Relaxed surfaces of LaYI2Cl4 (R32)

Miller indices refer to the conventional cell with roughly a = 12.8 Å, c = 21.0 Å. A slab's termination, or an adsorbate's site, needn't be the most stable one. Unless it was free, the lattice is the bulk crystal's, which may come from another functional.

A (0001) slab (24 Cl, 12 I, 6 La and 6 Y atoms), relaxed in r2SCAN:
48
Lattice="12.8719 0 0 -6.4359 11.1474 0 0 0 26.2795" pbc="T T F"
I 10.452 1.152 7.819
I 2.208 1.52 7.819
I 6.648 8.475 7.819
Cl 0.541 5.18 8.131
Cl -2.22 8.089 8.131
Cl 1.679 9.025 8.131
Cl 6.518 1.337 8.318
Cl 4.335 4.834 8.318
Cl 8.455 4.976 8.318
La 0 0 9.526
Y 8.338 0.002 9.696
Y 2.268 3.926 9.696
Y 8.702 7.22 9.696
La 0 7.432 9.708
La 6.436 3.716 9.814
Cl 2.002 6.104 11.176
Cl -2.15 6.362 11.176
Cl 0.149 9.829 11.176
Cl 8.204 2.116 11.291
Cl 4.166 2.984 11.291
Cl 6.937 6.048 11.291
I 0.118 2.581 11.378
I -4.259 9.755 11.378
I 4.142 9.959 11.378
I 0.118 4.85 14.902
I -2.294 8.62 14.902
I 2.177 8.824 14.902
Cl 6.937 1.384 14.988
Cl 4.166 4.447 14.988
Cl 8.204 5.316 14.988
Cl 10.722 1.07 15.104
Cl 2.002 1.327 15.104
Cl 6.585 8.75 15.104
La 6.436 3.716 16.466
La 0 0 16.571
Y 8.702 0.212 16.584
Y 2.268 3.506 16.584
Y 8.338 7.43 16.584
La 0 7.432 16.753
Cl 8.455 2.455 17.962
Cl 4.335 2.598 17.962
Cl 6.518 6.094 17.962
Cl 0.541 2.251 18.149
Cl -4.757 9.553 18.149
Cl 4.216 10.49 18.149
I 2.208 5.912 18.46
I -2.42 6.279 18.46
I 0.212 10.103 18.46

A (01-15) slab (36 Cl, 18 I, 9 La and 9 Y atoms), relaxed in r2SCAN with the first 35 atoms held:
72
Lattice="12.8719 0 0 6.4359 19.8855 0 0 0 30.3615" pbc="T T F"
Y 8.703 0.837 12.47
La 12.872 0.659 12.599
Cl 4.313 3.608 12.949
Cl 8.437 3.411 13.024
I 13.033 13.968 13.148
Cl 8.158 14.511 13.143
Cl 13.397 3.345 13.21
Cl 17.061 13.662 13.467
Y 8.337 17.053 13.87
La 12.872 17.053 13.87
Cl 10.625 0.558 14.274
Cl 6.961 10.875 14.531
I 6.597 0.252 14.593
Cl 8.158 19.595 14.598
Cl 14.873 10.809 14.717
Cl 10.749 10.612 14.792
La 6.436 13.561 15.142
Y 15.139 13.383 15.271
I 8.628 7.362 15.668
Cl 6.558 16.318 15.687
I 4.082 7.1 15.768
I 10.518 16.59 15.947
Cl 12.994 7.373 16.028
I 15.064 16.329 16.047
Y 8.703 10.307 16.444
La 12.872 10.13 16.573
Cl 4.313 13.079 16.923
Cl 8.437 12.882 16.998
I 6.597 3.553 17.122
Cl 1.722 4.096 17.117
Cl 13.397 12.816 17.184
Cl 10.625 3.247 17.441
La 6.436 6.638 17.845
Y 14.773 6.638 17.845
Cl 10.625 10.029 18.248
I 10.555 7.343 7.48
Cl 6.879 9.134 8.64
Cl 7.504 5.164 8.767
I 13.187 4.236 8.991
Cl 4.179 4.154 9.511
Y 8.332 7.498 9.709
La 12.193 7.019 10.101
Cl 6.98 1.446 10.556
Cl 10.753 1.164 10.827
Cl 2.081 1.272 10.82
I 10.391 9.45 11.022
La 6.465 4.147 11.149
Cl 10.105 5.711 11.077
Y 2.29 3.854 11.29
I 15.054 17.787 11.673
Cl 6.785 6.858 11.781
I 10.512 17.508 11.787
I 14.842 6.881 11.854
Cl 6.544 17.79 12.068
I 6.559 9.736 18.534
Cl 14.599 9.177 18.567
Cl 8.168 0.631 19.008
Cl 3.05 1.843 19.014
La 13.002 3.017 19.185
Cl 0.09 0.203 19.322
Y 8.84 3.201 19.314
Cl 13.032 5.823 19.652
La 5.536 1.103 19.84
I 8.838 6.185 19.842
I 10.545 18.168 19.769
I 4.094 6.122 19.921
Cl 10.756 2.886 20.962
Cl 6.913 3.116 21.136
Y 2.018 0.141 21.164
Cl 1.16 2.573 21.746
Cl 4.3 1.025 22.277
I 7.381 18.282 23.097
